Relaxed structures: ReSb on amorphous SiO2

The learned potential PET-MAD made the oxide and the electrode by melting and quenching. DFT then relaxed the atoms toward forces of 0.1 eV/Å.

A periodic stack of oxide and electrode (O68Re28Sb27Si34), relaxed in r2SCAN:
157
Lattice="10.5 0 0 0 10.5 0 0 0 26.3641" pbc="T T T"
Si 4.854 0.901 0.058
Si 1.705 7.125 0.149
O 5.98 7.505 0.206
O 1.233 5.575 0.284
O 3.417 1.554 0.351
Si 4.515 8.255 0.355
O 8.462 8.647 0.382
O 7.772 2.997 0.603
Si 2.226 2.359 1.078
Si 7.364 7.699 1.069
O 5.91 1.214 1.234
O 1.306 8.082 1.401
O 8.155 6.342 1.561
Si 7.274 1.906 1.767
O 1.233 1.394 1.903
O 4.162 8.405 1.917
O 8.36 0.734 2.132
O 2.878 3.432 2.115
O 6.837 8.398 2.42
Si 1.048 8.667 2.914
O 9.969 9.164 2.916
Si 5.326 8.553 2.987
Si 8.452 5.953 3.103
O 6.899 2.575 3.212
Si 9.039 10.434 3.404
Si 1.191 1.028 3.482
O 1.821 10.005 3.482
O 9.611 4.837 3.563
Si 3.012 3.41 3.737
O 5.323 10.004 3.671
O 7.066 5.512 3.828
O 1.656 7.459 3.838
O 10.163 0.949 4.042
O 5.037 7.34 3.984
O 4.487 2.96 4.188
O 9.146 7.053 4.15
O 2 2.216 4.26
O 2.741 4.928 4.269
O 7.877 10.037 4.506
Si 6.004 2.589 4.581
Si 2.207 6.343 4.884
Si 9.804 5.761 4.967
Si 6.297 10.153 4.968
O 6.07 1.187 5.429
Si 7.059 5.222 5.444
O 6.552 3.705 5.62
O 0.778 5.891 5.603
Si 5.01 7.417 5.585
O 3.406 7.001 5.847
O 5.687 8.918 5.931
O 8.607 5.338 6.014
O 6.029 6.278 6.149
Sb 0.618 6.885 8.725
Sb 7.375 8.251 8.954
Sb 3.435 8.512 9.096
Sb 5.237 5.001 9.193
Sb 1.587 3.994 9.398
Sb 9.736 10.478 9.491
Sb 8.916 3.903 9.611
Sb 6.831 0.912 9.676
Re 2.877 6.151 10.357
Re 5.414 7.417 10.602
Re 9.456 7.912 10.624
Sb 4.084 2.156 10.841
Re 7.517 5.967 10.987
Re 6.551 3.388 11.203
Re 0.037 5.646 11.22
Re 8.764 1.464 11.576
Sb 1.5 8.322 11.561
Re 7.216 9.21 11.717
Sb 1.037 1.337 11.764
Re 4.705 5.184 11.92
Re 2.357 3.923 11.97
Sb 4.375 9.479 12.023
Re 6.138 0.994 12.424
Re 8.978 3.982 12.418
Re 9.589 9.55 12.517
Re 2.367 6.279 13.049
Re 6.069 7.362 13.148
Re 8.873 6.828 13.159
Re 6.823 4.873 13.391
Re 4.944 3.077 13.495
Re 10.426 2.716 13.873
Re 0.272 5.265 13.879
Sb 8.245 1.049 14.217
Re 0.572 8.041 14.302
Re 3.526 8.301 14.339
Sb 1.4 0.083 14.411
Re 4.455 5.81 14.616
Re 8.276 8.845 14.601
Sb 2.521 3.604 14.706
Sb 4.787 0.473 14.757
Re 7.258 6.308 15.418
Re 5.715 8.202 15.641
Re 2.142 6.314 15.749
Sb 6.107 3.74 15.881
Re 9.674 6.631 15.917
Sb 9.891 3.878 16.318
Sb 9.992 9.295 16.665
Sb 6.902 10.222 16.853
Sb 3.152 8.743 16.958
Sb 4.651 6.198 17.327
Sb 1.884 3.913 17.726
Sb 7.891 6.365 18.136
Sb 0.766 6.792 18.217
Sb 8.319 3.546 18.744
Sb 0.188 4.47 20.021
O 2.771 9.341 20.228
O 2.824 1.688 20.361
O 4.112 4.198 20.384
O 7.304 0.046 20.473
O 4.456 6.96 20.55
O 9.418 8.76 20.641
O 5.285 1.914 20.937
Si 2.408 0.26 21.01
Si 3.964 8.477 20.965
O 5.062 9.689 21.007
O 0.797 0.227 21.14
Si 3.875 2.726 21.078
Si 5.976 0.514 21.301
Si 4.39 5.505 21.348
Si 8.066 9.402 21.338
Si 10.339 9.591 21.747
O 7.004 8.354 21.998
O 5.697 5.047 22.273
O 3.111 5.569 22.359
O 3.161 0.255 22.48
O 3.407 8.199 22.465
O 8.997 10.204 22.461
O 3.338 3.024 22.601
O 6.535 0.741 22.819
O 0.639 8.683 22.807
Si 3.566 9.483 23.433
Si 3.042 4.385 23.476
Si 6.403 8.257 23.526
O 5.158 9.313 23.834
Si 5.754 5.257 23.932
O 5.745 6.867 23.943
O 1.619 4.446 24.246
Si 6.874 1.25 24.312
O 7.871 2.525 24.311
O 7.787 8.397 24.339
Si 0.883 8.917 24.392
O 4.338 4.626 24.467
O 2.393 9.54 24.568
O 6.986 4.77 24.904
O 5.446 1.533 25.044
O 10.126 9.75 25.004
O 0.885 7.524 25.175
O 7.658 0.228 25.298
Si 8.568 9.408 25.323
O 9.624 4.255 25.443
Si 8.087 3.656 25.465
Si 0.761 4.363 25.645
O 3.301 7.343 26.152
O 1.275 3.012 26.334
O 4.654 9.799 26.258

A periodic stack of oxide and electrode (O68Re28Sb27Si34), relaxed in r2SCAN:
157
Lattice="10.5 0 0 0 10.5 0 0 0 27.2866" pbc="T T T"
O 1.184 6.714 0.037
O 3.404 0.847 0.193
O 2.432 4.403 0.664
O 5.031 9.367 0.932
O 9.806 8.397 1.129
Si 6.431 8.586 1.069
Si 0.273 7.114 1.329
Si 4.006 0.015 1.413
O 7.576 9.667 1.411
O 9.918 5.757 1.595
O 9.779 0.425 2.043
O 1.425 2.16 1.959
O 2.744 9.711 2.041
Si 2.188 3.615 2.082
Si 9.037 9.486 2.072
O 6.28 7.441 2.243
O 4.758 1.114 2.345
O 9.638 3.152 2.458
Si 10.486 1.754 2.65
O 1.195 7.58 2.594
Si 10.132 4.672 2.786
O 3.568 3.364 2.877
O 3.723 7.381 2.944
O 1.242 4.549 3.015
Si 2.487 8.441 3.009
Si 5.21 7.77 3.413
Si 4.32 2.095 3.547
O 8.78 8.877 3.564
O 5.323 9.411 3.708
O 9.451 5.388 4.032
O 0.251 1.329 4.207
O 5.551 2.728 4.408
O 3.385 1.217 4.537
O 2.382 9.109 4.483
O 8.288 2.741 4.672
O 7.026 4.995 5.041
O 5.469 7.457 5.012
Si 6.821 3.356 5.14
Si 8.574 8.797 5.177
Si 8.546 5.598 5.337
Si 5.584 9.101 5.312
Si 2.953 10.376 5.341
Si 0.117 0.671 5.686
O 8.607 7.213 5.652
O 7.126 9.411 5.706
O 9.726 9.799 5.747
O 4.34 9.825 6.098
O 1.639 0.336 6.208
Si 8.788 2.952 6.254
O 9.219 4.541 6.436
O 9.891 1.831 6.626
O 7.177 2.916 6.721
Sb 0.084 9.928 9.067
Sb 2.79 1.367 9.463
Sb 1.64 7.005 9.525
Sb 8.151 8.022 9.674
Sb 7.735 0.771 10.016
Sb 4.744 8.854 10.023
Sb 7.792 4.891 10.193
Sb 0.553 3.092 10.504
Sb 4.036 5.341 10.589
Sb 5.138 2.454 10.744
Re 2.173 9.605 10.85
Re 10.246 5.805 11.055
Re 10.38 8.343 11.43
Re 10.301 0.631 11.516
Re 6.778 9.313 11.898
Re 5.287 7.15 12.128
Re 7.969 6.829 12.194
Re 2.221 1.636 12.275
Re 2.056 7.246 12.405
Re 8.022 1.433 12.586
Re 6.221 4.509 12.64
Re 4.13 9.559 12.594
Re 8.939 3.944 12.687
Re 1.087 4.425 12.849
Re 1.302 9.871 13.215
Re 4.875 2.361 13.347
Re 3.64 5.146 13.267
Re 8.996 9.285 13.281
Re 10.132 6.525 13.555
Re 0.024 2.044 13.73
Re 6.164 0.371 13.982
Re 3.683 7.651 14.197
Re 7.784 5.647 14.438
Re 2.687 3.058 14.519
Sb 6.585 8.101 14.604
Re 7.398 2.895 14.724
Sb 3.299 0.379 14.821
Re 9.929 4.278 15.073
Sb 8.723 0.577 15.292
Sb 5.365 4.634 15.328
Sb 1.719 5.649 15.31
Sb 0.341 8.482 15.293
Re 4.889 9.279 16.369
Sb 0.666 2.123 16.469
Sb 5.842 1.38 16.689
Re 2.639 7.679 16.691
Sb 8.67 6.024 17.028
Sb 3.262 3.124 17.343
Sb 8.545 3.223 17.328
Sb 5.11 6.766 17.645
Sb 7.373 9.757 17.845
Sb 0.159 7.955 18.064
Sb 2.805 10.028 18.061
Sb 2.543 5.856 18.647
Sb 5.105 9.014 19.352
O 10.473 3.699 20.077
O 2.257 2.606 20.887
O 4.73 1.435 21.116
Si 0.663 2.614 21.141
O 5.881 6.132 21.073
O 0.112 1.084 21.202
O 8.357 4.742 21.303
O 10.347 8.81 21.324
Si 9.973 4.642 21.356
Si 3.683 2.627 21.616
O 4.36 4.071 21.63
O 0.03 6.147 21.675
Si 7.32 5.87 21.842
O 8.182 7.237 21.926
Si 9.782 7.515 22.148
Si 10.492 10.247 22.12
Si 5.066 5.354 22.299
O 0.18 3.576 22.402
Si 4.671 0.781 22.63
O 3.954 9.834 22.763
O 1.318 10.133 23.047
O 9.118 10.271 23.018
O 3.59 1.959 23.119
O 6.501 5.2 23.13
O 3.952 6.069 23.201
O 6.048 0.868 23.465
O 9.913 7.928 23.742
Si 2.666 9.6 23.758
O 2.565 8.037 24.155
Si 8.964 9.178 24.242
O 7.511 8.49 24.458
O 10.18 2.108 24.56
Si 3.619 6.872 24.573
O 5.005 7.58 25.044
Si 6.14 0.993 25.095
O 2.963 10.438 25.095
O 7.61 1.565 25.504
Si 6.276 8.456 25.512
O 9.369 10.113 25.526
Si 9.213 1.253 25.611
O 4.843 1.843 25.587
O 2.966 5.855 25.67
O 5.9 10.017 25.708
O 2.135 2.31 25.778
Si 0.585 2.758 25.802
Si 3.345 1.258 25.942
O 0.696 4.376 26.006
Si 1.828 5.332 26.733
O 10.053 1.956 26.868
O 6.753 7.869 26.943

A periodic stack of oxide and electrode (O68Re28Sb27Si34), relaxed in r2SCAN:
157
Lattice="10.5 0 0 0 10.5 0 0 0 27.5098" pbc="T T T"
Si 2.652 5.684 0.215
Si 1.27 9.876 0.522
O 0.307 2.402 0.571
O 1.106 5.829 0.706
Si 0.018 7.039 0.711
O 0.79 8.421 0.981
O 3.524 4.848 1.319
O 5.973 8.685 1.291
Si 3.625 3.214 1.458
O 1.347 0.349 1.804
O 9.368 6.932 1.824
Si 0.927 1.908 2.008
O 4.904 2.568 2.197
O 2.283 2.754 2.251
O 6.707 0.538 2.466
Si 6.464 9.412 2.649
Si 5.943 1.808 3.183
O 10.333 2.063 3.195
O 7.843 8.669 3.181
Si 8.982 7.482 3.295
O 5.122 9.256 3.567
O 6.851 2.997 3.814
O 8.396 6.194 4.071
O 10.394 7.835 4.072
O 2.813 0.34 4.413
O 5.249 1.12 4.482
Si 4.352 10.267 4.586
Si 10.061 2.5 4.754
O 10.105 4.134 4.752
O 4.194 4.891 4.988
Si 9.1 5.322 5.245
O 1.853 6.081 5.191
O 8.582 2.153 5.434
Si 7.24 3.16 5.397
Si 0.676 7.208 5.388
O 0.757 1.775 5.579
Si 2.25 1.141 5.763
O 7.838 4.578 5.926
O 3.285 2.381 5.992
Si 3.259 5.848 6.02
O 4.278 9.453 5.97
Si 4.277 3.651 6.111
O 9.969 6.37 6.147
O 1.381 8.441 6.148
O 5.831 3.103 6.261
O 3.542 7.282 6.707
Si 2.886 8.905 6.72
O 2.301 0.046 6.962
O 3.521 4.669 7.197
Sb 6.418 8.587 8.553
Sb 7.282 5.25 9.179
Sb 10.164 8.431 9.281
Sb 3.198 8.851 9.464
Sb 1.526 5.322 9.737
Sb 4.598 1.818 9.997
Sb 1.04 1.713 10.235
Sb 8.252 1.084 10.293
Re 5.404 6.996 10.607
Re 9.708 6.133 10.842
Re 7.877 8.511 10.83
Re 5.519 9.758 10.975
Re 8.469 3.785 11.223
Re 5.617 4.3 11.157
Re 1.375 7.804 11.418
Re 3.466 5.465 11.539
Re 2.745 10.388 11.634
Re 10.349 10.004 11.678
Re 7.401 6.172 11.842
Re 0.86 3.867 12.009
Re 6.312 2.001 12.224
Re 3.859 8.186 12.222
Re 3.435 2.461 12.39
Re 7.769 10.274 12.743
Re 9.517 7.864 12.808
Re 1.042 1.356 13.014
Re 9.123 2.185 12.973
Re 6.305 8.217 13.171
Re 4.946 0.185 13.342
Re 9.548 4.971 13.295
Re 5.152 5.829 13.506
Re 7.113 4.036 13.558
Re 1.445 9.093 13.653
Sb 2.679 4.608 13.987
Re 4.881 2.954 14.316
Re 9.709 10.367 14.312
Sb 0.676 6.671 14.687
Sb 7.864 6.69 14.747
Re 7.174 1.567 14.76
Sb 3.874 8.017 14.876
Sb 2.889 0.946 14.977
Sb 0.297 3.051 15.036
Sb 6.404 9.655 15.46
Sb 5.106 5.155 16.18
Sb 7.919 3.758 16.306
Sb 0.62 9.312 16.457
Sb 9.213 1.113 16.762
Sb 5.526 2.269 16.995
Sb 10.286 6.581 17.534
Sb 2.756 5.962 17.942
Sb 7.143 6.501 18.181
Sb 6.233 9.181 18.342
Sb 3.844 8.086 19.521
Sb 3.58 4.128 19.922
O 7.624 1.705 20.371
Sb 5.495 6.031 20.647
O 9.988 2.819 20.839
O 10.102 0.139 20.906
Si 9.135 1.454 21.078
O 0.12 7.899 21.229
O 0.661 5.199 21.501
O 5.805 0.345 21.745
Si 6.886 1.564 21.863
Si 10.353 9.363 21.929
Si 10.441 3.817 22.026
Si 0.678 6.685 22.19
O 8.384 1.354 22.544
O 2.161 7.166 22.68
O 8.937 9.225 22.674
O 3.855 9.225 22.805
O 6.165 2.651 22.862
O 9.172 4.303 22.946
O 1.163 9.563 22.92
O 0.869 2.912 23.016
Si 5.155 10.141 23.082
Si 2.446 8.622 23.378
O 10.227 6.596 23.509
O 6.417 9.31 23.669
Si 8.019 9.339 23.982
O 4.696 0.857 24.061
Si 9.599 5.261 24.204
Si 5.529 2.241 24.329
Si 0.827 3.016 24.642
O 8.399 0.129 24.859
O 8.342 8.061 24.851
O 4.651 3.43 24.964
O 0.325 4.526 24.978
O 2.605 8.429 24.982
O 2.266 2.615 25.203
O 8.379 5.561 25.215
O 10.312 2.035 25.393
O 6.591 1.884 25.482
Si 3.407 3.402 26.007
Si 8.36 6.986 26.012
Si 7.578 0.773 26.088
O 2.853 4.881 26.326
O 4.902 8.656 26.284
Si 3.314 8.482 26.453
O 9.762 7.069 26.798
Si 10.121 1.516 26.909
O 7.076 7.288 26.936
O 6.946 10.031 26.877
O 0.199 0.005 26.993
O 8.531 1.519 27.146
Si 6.219 8.646 27.218
O 2.696 9.727 27.28
O 3.702 2.664 27.422
O 3.159 7.167 27.374

A periodic stack of oxide and electrode (O68Re28Sb27Si34), relaxed in r2SCAN:
157
Lattice="10.5 0 0 0 10.5 0 0 0 26.4522" pbc="T T T"
O 6.37 5.848 0.033
Si 7.635 4.838 0.098
Si 4.831 6.26 0.352
O 2.996 2.908 0.559
O 0.418 3.639 0.569
O 9.008 5.553 0.568
O 8.971 10.402 0.963
O 1.013 6.155 1.142
O 7.393 3.626 1.152
O 4.684 7.645 1.184
Si 3.668 8.902 1.201
Si 10.366 5.009 1.252
O 4.24 5.11 1.311
Si 3.822 3.624 1.741
O 2.239 8.432 1.791
O 10.075 8.204 1.879
O 5.145 2.74 2.009
Si 1 7.463 2.11
O 4.3 10.072 2.111
Si 9.428 9.617 2.304
Si 6.643 3.13 2.501
O 10.076 4.812 2.844
O 2.813 3.758 2.995
O 8.087 9.52 3.199
O 0.088 10.318 3.19
O 7.495 1.953 3.274
O 6.458 4.306 3.618
O 1.003 6.901 3.642
O 7.362 6.995 3.609
O 0.717 2.224 3.743
Si 4.582 10.219 3.68
O 5.019 1.217 4.111
Si 0.174 5.593 4.149
Si 7.172 8.559 4.097
O 5.668 9.117 4.144
Si 1.876 3.264 4.201
Si 0.225 0.841 4.432
O 3.176 10.092 4.48
Si 7.935 1.774 4.863
O 1.185 4.561 4.892
O 9.276 0.97 5.091
O 9.456 6.038 5.121
Si 7.952 6.623 5.119
O 2.782 2.385 5.203
Si 6.678 4.145 5.226
O 8.048 3.291 5.432
Si 2.794 0.779 5.546
O 7.785 8.19 5.6
O 1.208 0.432 5.682
Si 5.318 1.619 5.677
O 6.827 1.026 5.814
O 5.452 3.244 5.825
O 6.932 5.6 5.871
O 4.135 0.857 6.531
Sb 0.297 2.844 8.33
Sb 2.176 5.745 8.382
Sb 3.922 3.353 8.82
Sb 10.195 7.012 9.033
Sb 1.933 9.803 9.628
Sb 9.466 10.464 9.57
Sb 7.269 2.788 9.694
Sb 4.53 7.207 9.951
Sb 4.442 0.646 10.376
Re 1.921 2.186 10.371
Re 0.341 4.606 10.383
Sb 7.862 5.714 10.428
Re 1.829 7.234 10.837
Re 9.703 2.337 10.937
Re 5.415 4.619 10.92
Re 2.861 4.686 10.929
Sb 7.509 8.906 10.88
Re 10.245 8.601 11.591
Re 0.809 0.39 12.033
Re 3.499 9.103 12.018
Re 6.867 2.86 12.433
Re 9.275 4.297 12.519
Re 3.834 6.367 12.559
Re 1.616 3.215 12.706
Re 3.413 1.304 12.766
Re 0.851 5.909 12.803
Re 6.774 5.396 13.007
Re 4.453 3.795 13.105
Sb 7.465 0.22 13.313
Re 9.654 1.782 13.419
Sb 5.622 8.169 13.442
Re 1.549 8.339 13.394
Sb 8.982 7.061 13.562
Re 9.902 9.604 14.168
Re 5.305 1.572 14.303
Re 2.541 5.318 14.529
Re 1.43 0.933 14.572
Re 3.546 9.868 14.556
Re 0.198 3.836 14.749
Sb 7.884 3.701 14.9
Re 2.986 2.837 15.234
Sb 5.257 5.424 15.236
Re 0.56 6.878 15.401
Re 1.324 9.343 16.061
Sb 3.335 7.603 16.169
Sb 5.725 10.068 16.207
Sb 9.645 1.645 16.282
Sb 8.638 9.141 16.569
Sb 8.705 6.222 16.765
Sb 5.159 2.584 16.865
Sb 1.481 4.699 17.043
Sb 1.821 1.55 17.399
Sb 0.281 7.673 18.121
Sb 2.562 9.7 18.764
Sb 5.106 0.426 18.851
O 4.985 4.917 19.339
O 2.679 3.159 20.269
O 7.543 4.126 20.311
O 10.374 4.137 20.377
Si 3.772 4.428 20.383
Si 6.119 4.911 20.581
O 2.47 5.453 20.587
O 9.059 1.93 20.82
Si 1.454 4.155 20.859
O 10.438 10.016 20.891
Si 8.936 3.551 20.98
O 6.465 6.412 21.108
O 8.652 7.855 21.216
O 4.946 4.244 21.564
Si 9.772 0.801 21.721
Si 9.63 8.955 21.872
Si 7.429 7.239 22.11
O 1.334 3.892 22.453
O 8.757 3.831 22.558
O 8.809 10.246 22.557
O 0.282 1.48 22.79
O 6.807 8.524 22.87
O 0.01 8.169 22.98
O 2.3 6.097 23.278
O 7.963 6.241 23.256
Si 1.307 4.899 23.699
Si 8.734 4.916 23.754
O 3.439 8.359 23.793
O 5.152 10.37 23.975
O 10.276 5.299 24.056
Si 6.477 9.382 24.199
Si 0.564 1.013 24.323
O 1.224 10.043 24.297
Si 2.821 7.029 24.471
Si 0.481 8.613 24.477
Si 4.288 9.265 24.819
O 7.959 4.313 25.038
O 1.979 4.393 25.064
O 7.518 10.161 25.116
O 9.682 0.993 25.152
O 1.537 1.938 25.165
O 1.449 7.548 25.194
O 5.644 8.391 25.205
O 9.703 8.832 25.431
O 3.871 6.359 25.491
Si 8.953 10.221 25.814
Si 1.707 3.214 26.117
O 3.476 9.565 26.177

A periodic stack of oxide and electrode (O68Re28Sb27Si34), relaxed in r2SCAN:
157
Lattice="10.5 0 0 0 10.5 0 0 0 27.2676" pbc="T T T"
O 5.853 4.249 0.062
Si 0.876 5.947 0.236
O 1.541 1.656 0.403
Si 0.596 2.993 0.572
O 4.761 7.892 0.673
O 7.569 9.377 0.744
O 1.105 4.483 0.91
O 1.061 9.608 0.973
O 0.422 7.047 1.345
Si 5.767 4.97 1.492
O 7.005 6.087 1.635
O 4.278 5.576 1.711
O 10.015 2.727 1.764
Si 4.117 7.19 1.968
Si 1.151 8.35 2.002
O 6.532 0.642 2.206
Si 7.663 9.93 2.229
O 2.663 7.829 2.258
O 9.146 0.016 2.543
O 6.363 4.153 2.815
Si 7.503 5.358 3.039
O 9.034 4.856 3.05
Si 9.826 3.452 3.204
O 5.005 7.455 3.262
O 7.383 8.746 3.319
O 0.469 8.888 3.394
Si 5.717 0.923 3.552
Si 10.24 10.316 3.737
O 0.935 0.947 3.891
O 4.356 1.754 3.881
O 0.789 3.569 3.938
Si 6.341 7.737 4.099
O 5.299 9.949 4.08
O 8.951 2.529 4.192
O 7.198 6.351 4.276
O 6.785 1.491 4.616
Si 1.139 2.27 4.865
O 9.364 0.061 5.117
Si 3.935 1.601 5.483
Si 9.15 1.641 5.55
O 2.56 2.386 5.597
O 5.744 8.108 5.608
Si 5.216 9.639 5.683
O 3.831 0.011 5.974
O 0.085 2.156 6.104
Si 6.555 1.468 6.223
O 5.134 2.251 6.421
O 6.333 10.404 6.598
O 8.024 1.94 6.7
Sb 0.651 4.78 8.627
Sb 1.499 0.817 9.038
Sb 3.869 7.343 8.986
Sb 0.565 7.81 9.32
Sb 7.915 4.848 9.408
Sb 8.986 0.021 9.475
Sb 6.951 7.658 9.532
Sb 4.891 0.329 9.57
Sb 4.077 3.605 9.88
Re 1.383 3.247 10.659
Re 2.712 9.274 10.667
Re 2.362 5.981 10.879
Sb 9.362 2.661 10.971
Re 10.12 5.76 11.086
Re 9.153 8.479 11.238
Re 3.001 1.348 11.354
Re 4.868 7.563 11.519
Re 0.555 0.328 11.655
Re 7.617 6.243 11.781
Sb 7.5 0.298 12.025
Re 1.141 8.045 12.149
Re 4.935 9.911 12.072
Re 3.238 3.881 12.438
Sb 5.467 5.181 12.759
Re 0.904 4.819 13.014
Re 7.174 8.358 13.039
Re 3.028 6.489 13.285
Re 1.415 2.085 13.368
Sb 8.639 4.36 13.449
Re 2.482 10.278 13.398
Sb 4.627 1.733 13.579
Re 9.398 1.682 13.559
Re 9.53 6.952 13.556
Re 9.773 9.499 13.622
Sb 4.77 8.54 14.337
Re 1.472 8.214 14.753
Sb 2.938 4.299 15.158
Re 0.636 5.884 15.431
Re 7.463 8.054 15.44
Sb 8.032 0.317 15.49
Re 0.604 0.308 15.56
Re 2.786 1.667 15.68
Sb 0.232 3.038 15.754
Sb 6.316 5.57 15.765
Re 3.557 6.73 15.904
Re 9.823 8.26 16.034
Re 3.048 9.473 16.172
Sb 5.112 1.009 17.009
Sb 9.163 6.019 17.307
Sb 5.454 8.416 17.43
Sb 1.653 7.403 17.707
Sb 9.467 10.255 17.852
Sb 1.896 0.306 18.116
Sb 4.705 5.593 18.147
Sb 3.355 2.796 18.287
O 8.913 4.054 20.114
O 0.822 5.388 20.448
O 0.828 2.673 20.525
Si 10.45 4.023 20.751
O 2.034 0.267 21.46
O 2.083 7.892 21.473
Si 8.315 4.429 21.631
Si 1.51 6.323 21.647
O 8.213 6.046 21.738
Si 1.137 1.627 21.757
O 9.176 8.482 21.783
O 10.15 0.896 21.963
O 6.982 3.713 22.187
O 2.652 5.279 22.183
O 9.783 3.998 22.291
Si 1.951 9.336 22.297
Si 9.644 9.907 22.484
O 0.267 6.538 22.638
Si 9.226 7.027 22.552
O 1.929 2.668 22.83
O 4.448 3.45 23.057
O 0.541 9.379 23.143
Si 2.902 3.988 23.171
O 8.256 10.211 23.233
Si 6.018 3.179 23.405
O 3.031 9.539 23.482
O 6.372 1.594 23.649
O 8.78 6.88 24.097
Si 7.656 0.797 24.245
O 8.872 1.841 24.551
O 2.676 4.741 24.632
O 6.383 3.945 24.771
O 2.165 7.517 24.758
Si 2.618 9.091 24.989
Si 2.884 6.179 25.387
O 4.462 6.536 25.567
O 7.39 10.492 25.628
Si 8.975 6.633 25.68
O 1.576 10.099 25.75
O 6.42 8.149 25.942
O 3.969 9.127 25.858
Si 9.224 2.081 26.108
Si 7.043 4.146 26.228
O 7.886 5.525 26.165
O 10.374 6.026 26.237
O 8.92 8.166 26.239
Si 4.903 7.902 26.341
O 10.41 3.139 26.367
Si 7.615 9.101 26.448
O 9.836 0.676 26.75
O 7.892 2.825 26.692
O 2.352 6.215 26.914
Si 0.899 0.239 27.096

A periodic stack of oxide and electrode (O68Re28Sb27Si34), relaxed in r2SCAN:
157
Lattice="10.5 0 0 0 10.5 0 0 0 25.2305" pbc="T T T"
Si 6.286 10.425 0.027
Si 6.153 5.204 0.343
O 8.538 2.957 0.525
Si 3.409 6.327 0.486
O 2.544 4.991 0.87
O 4.919 6.025 0.927
O 4.958 10.178 0.928
Si 3.615 0.624 0.953
Si 10.413 7.502 0.992
O 8.794 7.67 1.039
O 7.544 10.348 1.025
O 0.189 5.91 1.076
O 0.474 3.228 1.327
O 2.958 7.643 1.278
O 2.331 10.215 1.306
O 7.341 5.364 1.442
Si 1.124 4.711 1.599
Si 9.486 2.723 1.816
O 3.727 1.796 2.079
Si 7.96 6.72 2.054
Si 2.239 8.818 2.1
O 0.675 8.352 2.167
O 9.356 1.164 2.352
Si 7.863 0.461 2.483
O 6.912 1.739 2.729
O 6.764 7.555 2.742
O 8.991 3.705 3.002
O 1.206 4.755 3.218
O 9.098 6.429 3.157
O 5.21 3.609 3.438
O 3.025 9.14 3.504
Si 4.016 2.438 3.553
O 7.512 9.88 3.667
O 3.015 6.641 3.907
Si 6.311 2.502 4.02
Si 6.872 8.423 4.103
O 2.624 2.828 4.277
O 5.04 1.54 4.526
Si 3.701 8.043 4.508
Si 8.983 3.729 4.621
Si 1.423 3.881 4.572
Si 9.227 6.667 4.738
O 5.311 8.354 4.68
O 7.567 2.938 4.98
O 10.496 3.175 4.997
Si 1.877 6.602 5.15
O 0.289 7.066 5.054
O 8.018 7.739 5.091
O 8.873 5.188 5.331
O 1.844 5.044 5.644
O 2.769 7.818 5.889
Sb 1.805 2.112 7.855
Sb 5.185 4.44 8.043
Sb 8.592 0.561 8.055
Sb 4.888 1.165 8.141
Sb 4.748 8.316 8.713
Sb 0.694 8.507 8.684
Sb 8.913 4.161 8.893
Sb 1.802 5.312 8.924
Re 2.74 10.274 9.448
Re 0.425 0.741 9.695
Re 3.403 3.182 9.947
Re 6.638 10.114 9.946
Re 6.621 3.952 10.262
Re 8.364 1.834 10.447
Re 0.531 3.188 10.396
Re 4.384 5.529 10.448
Re 9.182 9.518 10.414
Re 2.678 7.566 10.506
Re 5.367 1.698 10.859
Sb 7.785 7.309 11.006
Re 4.489 9.676 11.24
Re 10.46 6.916 11.267
Re 1.087 9.375 11.532
Re 2.547 1.266 11.607
Re 2.094 5.048 11.7
Re 9.202 4.4 11.784
Re 10.078 0.951 12.147
Re 7.368 0.265 12.21
Re 6.318 5.431 12.198
Re 6.728 2.907 12.611
Re 3.899 3.341 12.563
Sb 4.526 7.378 12.598
Re 1.109 3.061 13.029
Re 9.413 8.705 12.954
Re 1.785 7.324 13.085
Re 4.972 0.856 13.288
Re 0.078 5.578 13.581
Sb 2.682 10.014 13.707
Sb 8.074 6.543 14.036
Sb 9.052 2.63 14.052
Re 2.556 4.847 14.413
Sb 5.405 4.404 14.612
Sb 6.915 9.953 14.713
Sb 10.451 9.735 15.223
Sb 2.959 7.285 15.548
Sb 1.745 2.393 15.625
Sb 4.502 1.667 15.879
Sb 10.283 5.307 16.312
Sb 8.571 1.096 16.482
Sb 5.546 8.16 16.605
Sb 7.337 5.761 16.804
Sb 2.438 4.646 17.249
Sb 9.816 8.001 17.462
Sb 4.044 10.097 18.045
Sb 2.162 7.892 18.214
O 7.157 10.226 19.508
O 8.998 1.625 19.787
O 1.367 1.913 19.945
O 6.257 7.381 19.952
O 6.548 2.394 20.213
O 3.991 2.634 20.182
Si 7.542 1.117 20.348
Si 6.63 8.914 20.38
O 0.92 5.769 20.512
Si 10.355 1.965 20.598
O 5.435 4.849 20.628
Si 5.332 3.236 20.888
Si 2.642 2.211 20.957
O 10.179 3.47 21.241
Si 6.071 6.252 21.174
O 5.594 9.629 21.467
Si 0.894 4.493 21.591
O 7.782 8.718 21.572
O 10.437 0.791 21.683
O 2.696 7.365 21.703
O 2.195 3.551 21.769
O 7.506 5.803 21.813
Si 1.195 6.811 21.777
O 7.541 0.749 21.963
O 2.963 0.991 21.977
O 0.255 8.074 22.115
O 5.154 7.033 22.276
O 5.164 2.966 22.501
Si 6.928 9.807 22.466
O 0.947 5.561 22.844
Si 3.769 7.64 22.883
Si 10.374 0.611 23.265
O 7.535 3.014 23.328
Si 8.07 5.887 23.338
O 3.596 9.221 23.325
Si 2.864 0.187 23.384
Si 9.944 8.332 23.504
O 8.748 7.3 23.575
O 9.379 9.866 23.599
O 1.298 0.052 23.749
O 9.157 4.754 23.826
O 9.993 2.065 23.867
Si 6.036 2.771 23.853
O 6.592 9.44 23.997
O 3.388 6.7 24.145
Si 8.875 3.195 24.189
O 6.742 5.877 24.242
O 6.064 1.317 24.503
O 3.426 1.094 24.63
O 0.407 8.059 24.784
O 5.65 3.74 25.098
